Relaxed crystal structures

K2PdCl6 (Fm-3m), relaxed in HSE06:
{"group": "Fm-3m", "cell": {"a": 9.885}, "sites": [["K", "8c", 0.25, 0.25, 0.25], ["Pd", "4a", 0, 0, 0], ["Cl", "24e", 0.2337, 0, 0]]}

Cs2HgPdCl6 (I4/mmm), relaxed in HSE06:
{"group": "I4/mmm", "cell": {"a": 7.586, "c": 11.085}, "sites": [["Cs", "4d", 0, 0.5, 0.25], ["Pd", "2a", 0, 0, 0], ["Hg", "2b", 0, 0, 0.5], ["Cl", "8h", 0.2158, 0.2158, 0], ["Cl", "4e", 0, 0, 0.2912]]}

Cs2AgPdCl5 (P4/mmm), relaxed in HSE06:
{"group": "P4/mmm", "cell": {"a": 7.541, "c": 4.97}, "sites": [["Cs", "2e", 0, 0.5, 0.5], ["Pd", "1a", 0, 0, 0], ["Ag", "1c", 0.5, 0.5, 0], ["Cl", "4j", 0.2169, 0.2169, 0], ["Cl", "1d", 0.5, 0.5, 0.5]]}

Rb2AgPdCl5 (P4/mmm), relaxed in HSE06:
{"group": "P4/mmm", "cell": {"a": 7.414, "c": 4.884}, "sites": [["Rb", "2e", 0, 0.5, 0.5], ["Pd", "1a", 0, 0, 0], ["Ag", "1c", 0.5, 0.5, 0], ["Cl", "4j", 0.2201, 0.2201, 0], ["Cl", "1d", 0.5, 0.5, 0.5]]}

Cs2PdAuCl5 (P4/mmm), relaxed in HSE06:
{"group": "P4/mmm", "cell": {"a": 7.764, "c": 4.727}, "sites": [["Cs", "2e", 0, 0.5, 0.5], ["Pd", "1a", 0, 0, 0], ["Au", "1c", 0.5, 0.5, 0], ["Cl", "4j", 0.2108, 0.2108, 0], ["Cl", "1d", 0.5, 0.5, 0.5]]}

Rb2CuPdCl5 (P4/mmm), relaxed in HSE06:
{"group": "P4/mmm", "cell": {"a": 7.447, "c": 4.438}, "sites": [["Rb", "2e", 0, 0.5, 0.5], ["Pd", "1a", 0, 0, 0], ["Cu", "1c", 0.5, 0.5, 0], ["Cl", "4j", 0.2197, 0.2197, 0], ["Cl", "1d", 0.5, 0.5, 0.5]]}

CsAgPdCl6 (F-43m), relaxed in HSE06:
{"group": "F-43m", "cell": {"a": 10.1}, "sites": [["Cs", "4c", 0.25, 0.25, 0.25], ["Pd", "4a", 0, 0, 0], ["Ag", "4b", 0.5, 0.5, 0.5], ["Cl", "24f", 0.2314, 0, 0]]}

K2AgPdCl5 (P4/mmm), relaxed in HSE06:
{"group": "P4/mmm", "cell": {"a": 7.351, "c": 4.827}, "sites": [["K", "2e", 0, 0.5, 0.5], ["Pd", "1a", 0, 0, 0], ["Ag", "1c", 0.5, 0.5, 0], ["Cl", "4j", 0.2216, 0.2216, 0], ["Cl", "1d", 0.5, 0.5, 0.5]]}

K2PdCl4 (P4/mmm), relaxed in HSE06:
{"group": "P4/mmm", "cell": {"a": 7.148, "c": 4.158}, "sites": [["K", "2e", 0, 0.5, 0.5], ["Pd", "1a", 0, 0, 0], ["Cl", "4j", 0.2284, 0.2284, 0]]}

Rb2AgPdCl5 (I4mm), relaxed in HSE06:
{"group": "I4mm", "cell": {"a": 7.117, "c": 11.088}, "sites": [["Rb", "4b", 0, 0.5, 0.25], ["Pd", "2a", 0, 0, 0.0201], ["Ag", "2a", 0, 0, 0.5361], ["Cl", "8c", 0.231, 0.231, 0.0255], ["Cl", "2a", 0, 0, 0.7594]]}

Rb2AgPdCl5 (Cmmm), relaxed in HSE06:
{"group": "Cmmm", "cell": {"a": 8.475, "b": 13.171, "c": 4.945}, "sites": [["Rb", "4i", 0, 0.2509, 0], ["Ag", "2c", 0.5, 0, 0.5], ["Pd", "2d", 0, 0, 0.5], ["Cl", "2b", 0.5, 0, 0], ["Cl", "8q", 0.1913, 0.1252, 0.5]]}
